Relaxed structures: Pm-3m ScPt(110) on Pnnm CrB4(001)

5 cells of ScPt(110) on 3 of CrB4(001), with [1-10] along [100]; the film is strained by +1.4% and −0.3% in the plane and −0.2% along its normal. The learned potential PET-MAD placed the film on the substrate, for up to three pairs of terminations. DFT then relaxed up to 6 Å on each side of the interface, with the rest of the substrate held and the rest of the film rigid, and the same atoms of each slab alone.

The interface (84 B, 21 Cr, 25 Pt and 25 Sc atoms), relaxed in r2SCAN+rVV10:
155
Lattice="4.7061 0 0 0 16.3548 0 0 0 33.6" pbc="T T F"
Cr 0.002 0 7.085
B 3.712 1.749 7.063
B 0.652 2.087 7.137
B 4.056 3.367 7.14
B 1.001 3.704 7.059
Cr 0.002 5.452 7.085
B 3.712 7.2 7.063
B 0.652 7.538 7.137
B 4.056 8.819 7.14
B 1.001 9.155 7.059
Cr 0.002 10.903 7.085
B 3.712 12.652 7.063
B 0.652 12.99 7.137
B 4.056 14.271 7.14
B 1.001 14.607 7.059
B 3.082 0.711 8.303
B 1.283 0.981 8.338
B 3.425 4.471 8.338
B 1.622 4.74 8.31
B 3.082 6.162 8.303
B 1.283 6.433 8.338
B 3.425 9.923 8.338
B 1.622 10.192 8.31
B 3.082 11.614 8.303
B 1.283 11.884 8.338
B 3.425 15.374 8.338
B 1.622 15.643 8.31
Cr 2.355 2.726 8.391
Cr 2.355 8.177 8.391
Cr 2.355 13.629 8.391
Cr 0.001 0.001 9.798
B 3.628 1.735 9.784
B 0.756 2.022 9.783
B 3.95 3.431 9.783
B 1.079 3.717 9.784
Cr 0.001 5.453 9.798
B 3.628 7.187 9.784
B 0.756 7.473 9.783
B 3.95 8.882 9.783
B 1.079 9.169 9.784
Cr 0.001 10.904 9.798
B 3.628 12.638 9.784
B 0.756 12.925 9.783
B 3.95 14.334 9.783
B 1.079 14.62 9.784
B 3.121 0.717 11.191
B 1.292 0.982 11.191
Cr 2.353 2.726 11.191
B 3.414 4.47 11.191
B 1.585 4.734 11.191
B 3.121 6.169 11.191
B 1.292 6.434 11.191
Cr 2.353 8.177 11.191
B 3.414 9.921 11.191
B 1.585 10.186 11.191
B 3.121 11.621 11.191
B 1.292 11.885 11.191
Cr 2.353 13.629 11.191
B 3.414 15.373 11.191
B 1.585 15.637 11.191
Cr 0 0 12.57
B 3.648 1.745 12.588
B 0.756 2.018 12.589
B 3.935 3.447 12.607
B 1.073 3.72 12.615
Cr 0.003 5.451 12.615
B 3.637 7.19 12.641
B 0.774 7.457 12.632
B 3.93 8.898 12.632
B 1.068 9.165 12.641
Cr 4.703 10.904 12.616
B 3.632 12.635 12.616
B 0.771 12.908 12.607
B 3.95 14.337 12.589
B 1.058 14.61 12.588
B 3.089 0.683 13.985
B 1.293 0.971 13.988
Cr 2.351 2.705 14.027
Cr 2.353 13.649 14.027
B 3.412 15.383 13.986
B 1.615 15.672 13.987
B 3.408 4.46 14.057
B 1.612 4.736 14.082
B 3.116 6.153 14.096
B 1.284 6.432 14.072
Cr 2.352 8.177 14.086
B 3.419 9.924 14.071
B 1.587 10.2 14.099
B 3.093 11.62 14.082
B 1.296 11.895 14.058
B 3.713 1.719 15.24
B 4.039 14.32 15.249
B 0.992 14.635 15.244
Cr 4.704 0 15.291
B 0.666 2.035 15.25
Cr 0.016 5.396 15.345
Cr 4.686 10.959 15.345
B 3.99 3.369 15.373
B 1.027 3.656 15.435
B 0.702 7.497 15.421
B 3.998 8.857 15.418
B 3.676 12.7 15.437
B 0.715 12.985 15.374
B 3.688 7.161 15.483
B 1.011 9.193 15.489
Sc 2.43 5.018 17.102
Sc 2.286 11.33 17.105
Sc 2.335 1.656 17.222
Sc 2.402 14.688 17.22
Sc 2.356 8.174 17.371
Pt 0.084 3.488 17.499
Pt 0.001 6.709 17.549
Pt 4.635 12.854 17.503
Pt 4.701 9.644 17.55
Pt 0.021 16.35 17.802
Pt 2.41 3.391 19.384
Pt 2.343 12.957 19.396
Pt 2.412 6.525 19.589
Pt 2.349 9.823 19.585
Sc 0.058 1.738 19.703
Sc 0.069 4.947 19.694
Sc 0.013 11.4 19.698
Sc 0.045 14.609 19.703
Pt 2.399 16.349 19.725
Sc 0.049 8.173 19.821
Sc 2.477 1.631 21.979
Pt 0.124 3.266 21.979
Sc 2.477 4.902 21.979
Pt 0.124 6.537 21.979
Sc 2.477 8.172 21.979
Pt 0.124 9.808 21.979
Sc 2.477 11.444 21.979
Pt 0.124 13.079 21.979
Sc 2.477 14.714 21.979
Pt 0.124 16.35 21.979
Sc 0.118 1.63 24.264
Pt 2.468 3.266 24.307
Sc 0.118 4.901 24.264
Pt 2.468 6.537 24.307
Sc 0.118 8.172 24.264
Pt 2.468 9.808 24.307
Sc 0.118 11.443 24.264
Pt 2.468 13.079 24.307
Sc 0.118 14.714 24.264
Pt 2.468 16.35 24.307
Pt 0.11 3.266 26.352
Pt 0.11 6.537 26.352
Pt 0.11 9.808 26.352
Pt 0.11 13.079 26.352
Pt 0.11 16.35 26.352
Sc 2.47 1.633 26.585
Sc 2.47 4.904 26.585
Sc 2.47 8.175 26.585
Sc 2.47 11.446 26.585
Sc 2.47 14.717 26.585

The strained slab of Pm-3m ScPt(110) alone (25 Pt and 25 Sc atoms), relaxed in r2SCAN+rVV10:
50
Lattice="4.7061 0 0 0 16.3548 0 0 0 22.4" pbc="T T F"
Sc 2.449 1.622 6.607
Sc 2.449 4.893 6.607
Sc 2.449 8.164 6.607
Sc 2.449 11.435 6.607
Sc 2.449 14.706 6.607
Pt 0.094 3.257 6.827
Pt 0.094 6.528 6.827
Pt 0.094 9.799 6.827
Pt 0.094 13.07 6.827
Pt 0.094 16.341 6.827
Sc 0.096 1.621 8.928
Pt 2.448 3.257 8.882
Sc 0.096 4.893 8.928
Pt 2.448 6.528 8.882
Sc 0.096 8.164 8.928
Pt 2.448 9.799 8.882
Sc 0.096 11.434 8.928
Pt 2.448 13.07 8.882
Sc 0.096 14.705 8.928
Pt 2.448 16.341 8.882
Sc 2.446 1.622 11.2
Pt 0.093 3.257 11.2
Sc 2.446 4.893 11.2
Pt 0.093 6.528 11.2
Sc 2.446 8.164 11.2
Pt 0.093 9.799 11.2
Sc 2.446 11.435 11.2
Pt 0.093 13.07 11.2
Sc 2.446 14.706 11.2
Pt 0.093 16.341 11.2
Sc 0.088 1.621 13.484
Pt 2.438 3.257 13.528
Sc 0.088 4.892 13.484
Pt 2.438 6.528 13.528
Sc 0.088 8.163 13.484
Pt 2.438 9.799 13.528
Sc 0.088 11.434 13.484
Pt 2.438 13.07 13.528
Sc 0.088 14.705 13.484
Pt 2.438 16.341 13.528
Pt 0.08 3.257 15.573
Pt 0.08 6.528 15.573
Pt 0.08 9.799 15.573
Pt 0.08 13.07 15.573
Pt 0.08 16.341 15.573
Sc 2.44 1.624 15.806
Sc 2.44 4.895 15.806
Sc 2.44 8.166 15.806
Sc 2.44 11.437 15.806
Sc 2.44 14.708 15.806
